Relaxed structures from a DFT study of an As vacancy near the interface of Al2O3 on cation-terminated In0.5Ga0.5As(001)

They can include metastable forms and reference structures, such as a clean host or a free molecule. Learned potentials proposed many of the starting structures, and made any amorphous part.

A periodic cell (Al58As47Ga28H2In28O98, charge -2, net moment 1 μB), relaxed in HSE06:
261
Lattice="11.849 0 0 0 11.7451 0 0.4268 0.5867 31.418" pbc="T T T"
In 0.493 0.13 0.142
Ga 9.058 3.173 0.102
In 6.486 5.702 0.068
O 7.889 10.653 0.129
Ga 2.652 3.338 0.299
In 11.391 6.659 0.3
In 6.141 0.092 0.492
Ga 2.929 9.201 0.88
Ga 8.961 9.329 0.876
As 4.382 4.765 1.54
As 7.642 1.851 1.686
As 10.242 4.748 1.67
As 1.53 7.517 1.84
As 7.492 7.571 1.777
As 1.641 1.726 1.902
As 10.538 10.824 1.932
As 4.43 10.666 2.046
In 5.933 3.316 3.13
In 11.823 3.247 3.235
Ga 3.089 6.118 3.208
Ga 8.872 6.164 3.233
Ga 9.021 0.43 3.308
In 6.005 9.054 3.409
In 0.088 9.163 3.364
Ga 3.009 0.388 3.451
As 1.696 4.663 4.653
As 7.511 4.753 4.657
As 10.3 7.623 4.699
As 4.484 1.832 4.758
As 4.322 7.619 4.759
As 7.618 10.661 4.761
As 10.195 1.931 4.856
As 1.66 10.603 4.85
In 0.129 6.178 6.13
In 11.836 0.37 6.227
Ga 3.098 3.289 6.214
In 5.905 6.104 6.227
Ga 8.953 9.107 6.192
Ga 8.703 3.36 6.346
Ga 3.019 9.101 6.264
In 6.065 0.407 6.369
As 1.715 1.749 7.634
As 10.394 4.719 7.593
As 7.599 7.585 7.624
As 1.69 7.588 7.674
As 4.436 10.541 7.667
As 10.233 10.622 7.689
As 4.604 4.452 7.764
In 7.088 2.454 8.35
Ga 3.133 6.012 9.036
Ga 3.133 0.317 9.142
In 11.928 3.19 9.079
Ga 9.004 6.096 9.087
In 6.019 9.043 9.115
In 11.89 9.097 9.088
Ga 8.757 0.297 9.216
As 4.662 1.873 10.311
As 7.612 4.441 10.327
As 1.702 4.645 10.545
As 4.443 7.501 10.543
As 1.701 10.527 10.528
As 10.382 1.668 10.578
As 10.366 7.555 10.573
As 7.591 10.43 10.676
In 5.985 0.322 11.937
Ga 3.151 3.119 11.857
Ga 9.018 3.206 11.947
In 6.086 5.948 11.898
Ga 3.035 8.991 11.937
In 11.982 6.099 12.045
Ga 8.973 8.94 12.057
In 11.976 11.945 12.057
As 4.42 10.472 13.332
As 1.728 1.773 13.43
As 7.646 1.76 13.438
As 4.441 4.585 13.433
As 10.39 4.603 13.515
As 7.639 7.428 13.516
As 1.691 7.604 13.535
As 10.332 10.438 13.485
Ga 3.096 11.963 14.733
In 6.019 9.058 14.808
Ga 8.992 11.995 14.849
In 6.005 3.145 14.948
Ga 3.098 6.071 14.879
In 11.976 3.164 15.024
Ga 9.036 5.998 15.037
In 11.835 8.963 15.035
As 1.617 10.673 16.215
As 4.523 1.45 16.32
As 4.521 7.532 16.35
As 7.467 10.695 16.266
As 1.793 4.664 16.444
As 10.38 1.566 16.451
As 7.647 4.497 16.517
As 10.402 7.399 16.651
Ga 2.918 9.019 17.397
Ga 8.776 9.07 17.478
Ga 3.09 2.887 17.618
In 6.431 6.416 17.77
In 0.422 0.497 17.978
Ga 8.88 2.79 17.972
In 6.102 0.365 18.232
In 0.512 6.155 18.233
O 1.552 7.965 18.161
O 7.401 8.124 18.387
O 1.635 2.114 18.589
O 7.849 1.469 18.917
O 4.341 3.324 18.953
H 9.657 3.648 19.015
O 2.852 9.986 19.087
O 8.777 10.132 19.104
O 3.394 6.016 19.521
O 4.374 0.689 19.607
Al 1.384 8.957 19.584
O 0.737 4.628 19.746
Al 7.245 9.276 19.733
O 5.755 10.232 19.666
Al 4.598 4.831 19.788
O 6.087 5.823 19.782
O 11.548 9.348 19.85
O 11.662 11.773 19.913
Al 1.182 2.963 20.063
Al 10.216 10.63 20.107
Al 4.071 10.777 20.132
O 11.823 6.974 20.476
Al 4.407 2.243 20.567
Al 8.039 1.478 20.731
O 11.507 2.502 20.836
O 6.306 2.218 20.896
Al 3.127 6.812 20.997
O 2.3 8.321 20.958
O 9.601 0.489 21.099
O 2.625 2.94 21.091
Al 0.487 5.522 21.226
O 7.229 8.204 21.185
Al 6.227 6.71 21.342
Al 11.047 8.346 21.338
O 4.782 4.028 21.38
O 9.627 9.535 21.399
O 8.604 3.098 21.492
Al 11.464 0.826 21.586
O 3.219 10.635 21.795
Al 10.331 3.284 21.945
Al 6.744 3.694 21.9
O 7.382 11.948 21.924
O 2.148 5.663 21.986
O 4.584 6.937 21.981
O 4.341 1.211 22.177
O 10.991 4.916 22.221
O 6.968 5.445 22.348
O 1.273 0.934 22.386
Al 3.101 4.09 22.435
O 9.927 7.397 22.472
Al 8.527 8.556 22.482
O 0.372 9.052 22.532
Al 2.187 9.264 22.463
Al 6.022 1.105 22.607
Al 9.022 11.504 22.789
Al 2.903 12.127 22.814
O 10.907 11.444 22.991
O 11.036 2.365 23.285
O 6.568 2.705 23.349
Al 10.318 6.031 23.48
O 1.638 3.757 23.614
O 2.911 8.117 23.628
O 8.583 9.97 23.646
O 4.183 4.778 23.695
Al 1.049 2.075 23.783
Al 3.829 6.578 23.795
O 7.628 7.7 23.828
Al 11.837 10.236 23.807
O 8.894 1.16 23.949
Al 7.325 5.995 24.029
O 1.818 10.342 24.061
O 8.986 5.191 24.245
O 6.218 0.475 24.378
O 2.823 1.3 24.359
O 11.773 6.368 24.448
Al 7.389 1.781 24.577
Al 1.208 5.117 24.728
O 5.283 6.836 24.745
Al 10.333 1.72 24.93
Al 2.42 8.988 25.088
Al 8.195 8.964 25.085
O 12.113 1.473 25.24
O 6.819 4.822 25.243
O 2.647 5.96 25.245
O 11.048 9.586 25.235
Al 5.053 4.715 25.252
O 6.372 9.576 25.391
O 9.492 7.598 25.558
Al 8.554 4.174 25.737
Al 11.416 7.79 25.708
O 10.261 3.398 25.823
Al 3.716 1.508 25.887
Al 5.411 8.19 25.895
Al 6.114 11.261 25.873
O 7.873 2.542 26.024
O 4.63 3.084 25.971
O 1.26 8.337 26.208
O 3.74 8.785 26.213
O 9.771 0.538 26.3
O 1.053 4.333 26.317
O 4.611 11.861 26.54
O 8.609 9.741 26.671
Al 10.306 10.542 26.695
Al 0.766 1.08 26.845
O 4.531 5.411 26.911
Al 2.628 5.143 27.025
O 2.416 1.526 27.125
Al 11.449 3.695 27.119
O 11.147 6.604 27.068
Al 9.382 6.701 27.07
O 6.574 7.513 27.09
O 12.121 11.208 27.071
O 6.979 12.09 27.225
O 8.704 5.107 27.264
Al 8.477 1.347 27.395
Al 2.616 8.132 27.601
Al 4.852 3.714 27.744
O 11.571 2.09 27.882
O 1.925 6.493 27.982
Al 7.635 8.9 28.025
Al 5.593 6.389 28.145
O 3.107 3.851 28.213
O 10.834 9.496 28.207
O 4.17 7.607 28.416
O 6.054 9.75 28.422
Al 5.437 12.16 28.369
O 4.918 2.14 28.471
O 8.655 2.743 28.513
O 6.233 4.684 28.493
Al 12.117 6.247 28.47
O 8.865 7.53 28.469
Al 0.392 10.431 28.617
Al 7.968 4.299 28.744
O 11.771 4.53 28.701
O 1.986 9.562 28.689
Al 3.089 1.995 28.772
O 9.276 12.153 28.863
O 3.728 11.94 29.14
Al 10.685 1.373 29.28
Al 5.203 8.615 29.431
Al 9.989 8.536 29.465
O 8.45 9.592 29.48
O 11.446 7.242 29.689
O 6.184 7.168 29.76
Al 3.042 10.519 29.776
Al 8.095 11.243 29.798
O 11.816 11.759 29.752
O 6.523 12.072 29.85
O 1.708 2.147 29.912
Al 0.643 3.562 30.047
O 8.299 4.815 30.452
O 10.887 2.703 30.556
O 4.192 9.424 30.588
H 4.084 3.217 30.734
O 1.499 4.671 31.076
O 10.423 8.852 31.186
O 2.17 10.824 31.262

A periodic cell (Al58As47Ga28H2In28O98, charge -1), relaxed in HSE06:
261
Lattice="11.849 0 0 0 11.7451 0 0.4268 0.5867 31.418" pbc="T T T"
Ga 9.069 3.148 0.094
In 6.49 5.67 0.07
O 7.906 10.644 0.132
In 0.54 0.126 0.152
Ga 2.653 3.301 0.332
In 11.409 6.644 0.3
In 6.167 0.097 0.483
Ga 2.956 9.194 0.885
Ga 8.981 9.322 0.871
As 4.405 4.709 1.575
As 7.658 1.842 1.704
As 10.266 4.714 1.662
As 1.557 7.499 1.832
As 7.515 7.546 1.773
As 10.561 10.826 1.931
As 1.695 1.694 1.98
As 4.457 10.676 2.037
In 5.926 3.247 3.186
Ga 3.102 6.088 3.194
Ga 8.9 6.124 3.208
Ga 9.036 0.416 3.312
In 11.815 3.212 3.253
In 0.12 9.155 3.34
In 6.023 9.054 3.369
Ga 3.132 0.389 3.541
As 1.728 4.609 4.648
As 7.513 4.743 4.656
As 4.31 7.647 4.711
As 10.355 7.56 4.652
As 7.661 10.61 4.741
As 1.683 10.601 4.836
As 10.141 1.933 4.912
As 4.694 1.711 4.955
In 0.147 6.121 6.114
In 5.939 6.197 6.14
Ga 9.003 9.036 6.103
In 11.856 0.374 6.187
Ga 3.124 3.195 6.164
Ga 3.034 9.113 6.246
Ga 8.623 3.398 6.425
In 6.482 0.285 6.713
As 1.702 1.756 7.632
As 4.477 4.633 7.637
As 10.36 4.734 7.616
As 1.695 7.58 7.644
As 7.601 7.62 7.612
As 10.322 10.508 7.586
As 4.462 10.553 7.641
In 6.577 3.151 8.46
Ga 8.653 11.803 8.903
Ga 3.135 0.309 9.089
In 11.866 3.158 9.07
Ga 3.056 6.064 9.088
Ga 9.019 6.183 9.087
In 5.951 9.007 9.115
In 11.94 9.081 9.088
As 4.656 1.869 10.288
As 10.169 1.613 10.382
As 7.63 4.632 10.443
As 1.645 4.632 10.529
As 1.689 10.577 10.514
As 4.387 7.513 10.58
As 10.382 7.601 10.584
As 7.55 10.419 10.621
Ga 3.14 3.166 11.841
In 11.854 0.246 11.943
In 6.005 0.336 11.921
Ga 8.982 3.177 11.915
In 6.044 6.048 11.996
Ga 2.995 9.037 11.951
Ga 8.969 8.989 12.045
In 11.96 6.106 12.059
As 1.666 1.785 13.342
As 4.405 10.514 13.313
As 7.619 1.781 13.44
As 4.413 4.602 13.445
As 10.355 4.595 13.485
As 7.635 7.507 13.541
As 1.665 7.626 13.533
As 10.314 10.478 13.473
Ga 3.043 11.997 14.693
In 5.993 9.118 14.83
Ga 8.981 0.28 14.855
Ga 3.067 6.093 14.892
In 5.973 3.157 14.965
In 11.97 3.188 15.004
Ga 9.017 6.012 15.029
In 11.812 8.99 15.032
As 1.601 10.693 16.201
As 4.485 1.451 16.302
As 4.506 7.555 16.341
As 7.46 10.732 16.279
As 10.378 1.592 16.44
As 1.772 4.679 16.448
As 7.627 4.515 16.509
As 10.389 7.412 16.639
Ga 2.903 9.04 17.392
Ga 8.762 9.082 17.476
Ga 3.079 2.897 17.62
In 6.411 6.432 17.774
In 0.411 0.509 17.978
Ga 8.87 2.803 17.973
In 6.089 0.376 18.244
O 1.539 7.983 18.151
In 0.503 6.172 18.258
O 7.386 8.14 18.378
O 1.626 2.121 18.584
O 7.847 1.479 18.911
O 4.34 3.327 18.944
H 9.646 3.674 19.005
O 2.847 9.997 19.08
O 8.775 10.134 19.101
O 3.39 6.016 19.516
O 4.37 0.694 19.597
Al 1.383 8.966 19.585
O 0.734 4.625 19.747
Al 7.242 9.281 19.739
O 5.753 10.241 19.664
Al 4.594 4.831 19.788
O 6.082 5.827 19.776
O 11.547 9.348 19.852
O 11.66 11.774 19.905
Al 1.179 2.962 20.067
Al 10.214 10.629 20.109
Al 4.068 10.781 20.133
O 11.818 6.967 20.461
Al 4.407 2.243 20.572
Al 8.04 1.476 20.734
O 11.505 2.499 20.838
O 6.306 2.212 20.893
Al 3.126 6.808 20.997
O 2.301 8.319 20.952
O 9.602 0.483 21.097
O 2.627 2.937 21.089
Al 0.483 5.518 21.229
O 7.226 8.2 21.184
Al 6.226 6.705 21.345
Al 11.045 8.341 21.336
O 4.783 4.023 21.376
O 9.621 9.527 21.393
O 8.606 3.092 21.492
Al 11.465 0.824 21.589
O 3.217 10.63 21.79
Al 6.745 3.687 21.902
O 7.383 11.942 21.923
Al 10.331 3.28 21.952
O 2.145 5.658 21.983
O 4.583 6.929 21.98
O 4.342 1.2 22.172
O 10.991 4.912 22.225
O 6.968 5.439 22.347
O 1.276 0.931 22.385
Al 3.098 4.087 22.438
O 9.931 7.391 22.471
Al 8.528 8.548 22.484
O 0.374 9.042 22.529
Al 2.189 9.256 22.464
Al 6.023 1.095 22.611
Al 9.024 11.496 22.791
Al 2.903 12.119 22.817
O 10.91 11.433 22.985
O 11.038 2.356 23.287
O 6.569 2.695 23.349
Al 10.318 6.028 23.488
O 1.64 3.75 23.616
O 2.914 8.107 23.627
O 8.589 9.962 23.648
O 4.186 4.769 23.696
Al 1.052 2.068 23.786
Al 3.834 6.57 23.801
O 7.634 7.691 23.83
Al 11.839 10.226 23.806
O 8.899 1.15 23.951
Al 7.323 5.986 24.033
O 1.822 10.332 24.059
O 8.987 5.181 24.248
O 6.222 0.467 24.381
O 2.828 1.289 24.362
O 11.777 6.36 24.452
Al 7.393 1.774 24.578
Al 1.212 5.11 24.734
O 5.293 6.827 24.746
Al 10.336 1.712 24.935
Al 2.425 8.978 25.09
Al 8.205 8.955 25.088
O 12.118 1.464 25.243
O 6.82 4.808 25.245
O 2.653 5.951 25.249
O 11.055 9.577 25.238
Al 5.056 4.698 25.255
O 6.383 9.566 25.399
O 9.5 7.586 25.561
Al 8.559 4.164 25.74
Al 11.423 7.781 25.712
O 10.268 3.387 25.832
Al 3.722 1.494 25.891
Al 5.421 8.18 25.899
Al 6.123 11.252 25.876
O 7.881 2.531 26.026
O 4.632 3.071 25.978
O 1.268 8.328 26.213
O 3.748 8.773 26.213
O 9.78 0.529 26.305
O 1.061 4.322 26.322
O 4.621 11.851 26.548
O 8.621 9.729 26.678
Al 10.316 10.532 26.7
Al 0.774 1.068 26.846
O 4.534 5.397 26.916
Al 2.634 5.129 27.031
O 2.424 1.511 27.134
Al 11.458 3.682 27.126
O 11.153 6.591 27.071
Al 9.388 6.689 27.073
O 6.58 7.502 27.098
O 12.128 11.198 27.078
O 6.99 12.078 27.231
O 8.707 5.095 27.268
Al 8.487 1.338 27.399
Al 2.626 8.12 27.602
Al 4.856 3.701 27.751
O 11.587 2.078 27.894
O 1.934 6.482 27.987
Al 7.649 8.888 28.03
Al 5.597 6.376 28.149
O 3.11 3.837 28.227
O 10.848 9.481 28.213
O 4.18 7.598 28.422
O 6.072 9.737 28.438
Al 5.449 12.152 28.372
O 4.926 2.13 28.483
O 8.65 2.73 28.522
O 6.235 4.673 28.502
Al 12.126 6.235 28.469
O 8.875 7.516 28.475
Al 0.406 10.416 28.622
Al 7.969 4.287 28.746
O 11.787 4.517 28.711
O 1.999 9.547 28.696
Al 3.099 1.977 28.779
O 9.294 12.14 28.868
O 3.74 11.927 29.149
Al 10.709 1.347 29.289
Al 5.217 8.6 29.439
Al 10.003 8.521 29.468
O 8.467 9.577 29.49
O 11.455 7.222 29.696
O 6.186 7.146 29.775
Al 3.057 10.503 29.78
Al 8.11 11.229 29.797
O 11.841 11.742 29.767
O 1.726 2.131 29.94
O 6.54 12.064 29.852
Al 0.656 3.547 30.055
O 8.303 4.796 30.461
O 10.9 2.684 30.564
O 4.211 9.412 30.598
H 4.095 3.18 30.779
O 1.504 4.637 31.113
O 10.444 8.839 31.193
O 2.191 10.807 31.273
